Relaxed surfaces of GeMgCs2Te4 (I-42m)

Miller indices refer to the conventional cell with roughly a = 9.1 Å, c = 7.3 Å. A slab's termination, or an adsorbate's site, needn't be the most stable one. Unless it was free, the lattice is the bulk crystal's, which may come from another functional.

A (110) slab (4 Cs, 2 Ge, 2 Mg and 8 Te atoms), relaxed in r2SCAN+rVV10:
16
Lattice="7.2949 0 0 3.6474 6.4204 0 0 0 29.2208" pbc="T T F"
Cs 7.169 3.295 8.44
Te 9.325 6.358 9.378
Mg 3.672 0.016 11.405
Te 1.669 2.007 11.374
Te 5.317 4.398 11.43
Ge 3.666 6.403 11.42
Te 9.291 6.417 13.432
Cs 3.659 3.205 14.625
Cs 7.306 3.205 14.596
Te 5.644 6.417 15.789
Mg 0.025 0.016 17.816
Te 5.316 2.007 17.847
Te 8.965 4.398 17.79
Ge 7.313 6.403 17.8
Te 5.677 6.358 19.843
Cs 3.522 3.295 20.781

A (110) slab (4 Cs, 2 Ge, 2 Mg and 8 Te atoms), relaxed in r2SCAN+rVV10 with the first 4 atoms held:
16
Lattice="7.2949 0 0 3.6474 6.4204 0 0 0 28.034" pbc="T T F"
Te 5.635 0 13.424
Cs 3.647 3.21 14.61
Cs 7.295 3.21 14.61
Te 1.988 0 15.797
Cs 3.606 3.137 8.507
Cs 7.253 3.284 8.507
Te 5.531 0 9.133
Mg 3.692 0 11.446
Ge 7.291 0 11.366
Te 1.741 2.051 11.376
Te 5.389 4.369 11.376
Ge 3.75 0 17.75
Te 5.367 2.033 17.79
Te 9.014 4.387 17.79
Mg 0.057 0 17.954
Te 2.182 0 19.785

A (100) slab (6 Cs, 3 Ge, 3 Mg and 12 Te atoms), relaxed in r2SCAN+rVV10:
24
Lattice="7.2949 0 0 0 9.0798 0 0 0 28.3214" pbc="T T F"
Te 1.644 1.397 8.213
Te 5.651 7.683 8.213
Mg 3.647 0 9.618
Cs 3.647 4.54 9.565
Ge 0 0 9.654
Cs 0 4.54 9.696
Te 5.625 1.457 11.075
Te 1.67 7.623 11.075
Te 1.994 3.121 12.714
Te 5.301 5.959 12.714
Cs 0 0 14.161
Cs 3.647 0 14.161
Mg 0 4.54 14.161
Ge 3.647 4.54 14.161
Te 5.301 3.121 15.608
Te 1.994 5.959 15.608
Te 1.67 1.457 17.246
Te 5.625 7.623 17.246
Cs 0 4.54 18.625
Ge 0 0 18.667
Mg 3.647 0 18.703
Cs 3.647 4.54 18.757
Te 5.651 1.397 20.108
Te 1.644 7.683 20.108

A (301) slab (8 Cs, 4 Ge, 4 Mg and 16 Te atoms), relaxed in r2SCAN+rVV10 with the first 12 atoms held:
32
Lattice="9.0798 0 0 4.5399 11.8467 0 0 0 27.4097" pbc="T T F"
Te 1.431 0.985 12.105
Te 7.649 8.819 12.258
Cs 4.54 6.738 12.943
Ge 9.08 6.738 12.943
Te 7.649 4.657 13.629
Te 5.971 0.645 13.781
Cs 4.54 10.107 14.341
Mg 9.08 10.107 14.341
Te 10.511 7.723 14.901
Te 3.109 3.711 15.053
Ge 4.54 1.629 15.739
Cs 9.08 1.629 15.739
Cs 8.613 5.518 7.791
Te 5.763 10.99 8.137
Te 5.27 6.023 9.129
Mg 4.995 8.621 9.332
Te 7.597 2.168 9.513
Cs 9.042 11.478 9.893
Ge 9.002 0.076 10.165
Te 10.554 5.813 11.033
Te 12.156 9.862 10.972
Cs 4.494 3.285 11.417
Mg 9.105 3.394 11.556
Te 7.618 11.428 16.402
Te 6.043 7.254 16.538
Mg 4.598 4.811 17.132
Cs 9.085 5.066 17.125
Te 5.939 2.481 17.786
Ge 4.151 8.106 17.971
Te 12.516 10.435 18.12
Cs 9.112 8.984 18.686
Te 3.075 6.199 19.18

A (211) slab (6 Cs, 3 Ge, 3 Mg and 12 Te atoms), relaxed in r2SCAN+rVV10 with the first 8 atoms held:
24
Lattice="7.3841 0 0 1.9791 11.4779 0 0 0 25.2499" pbc="T T F"
Ge 3.781 5.258 11.738
Cs 4.77 10.997 11.738
Te 1.202 5.625 11.986
Te 4.601 2.93 12.608
Te 8.381 10.451 12.801
Te 4.72 7.282 13.104
Cs 0.99 2.148 13.512
Mg 1.979 7.886 13.512
Cs 1.102 5.445 8.082
Te 4.701 0.417 8.426
Te 2.789 9.197 8.787
Ge 9.093 11.407 8.862
Te 4.614 5.22 9.219
Te 0.903 2.03 9.604
Mg 5.493 2.679 10
Cs 6.63 8.314 10.033
Ge 7.501 10.48 15.279
Cs 6.563 4.793 15.502
Te 4.927 10.852 15.46
Te 8.225 8.127 16.089
Mg 3.923 1.838 16.373
Te 2.851 4.245 16.375
Te 6.551 0.936 16.636
Cs 4.336 7.623 17.35
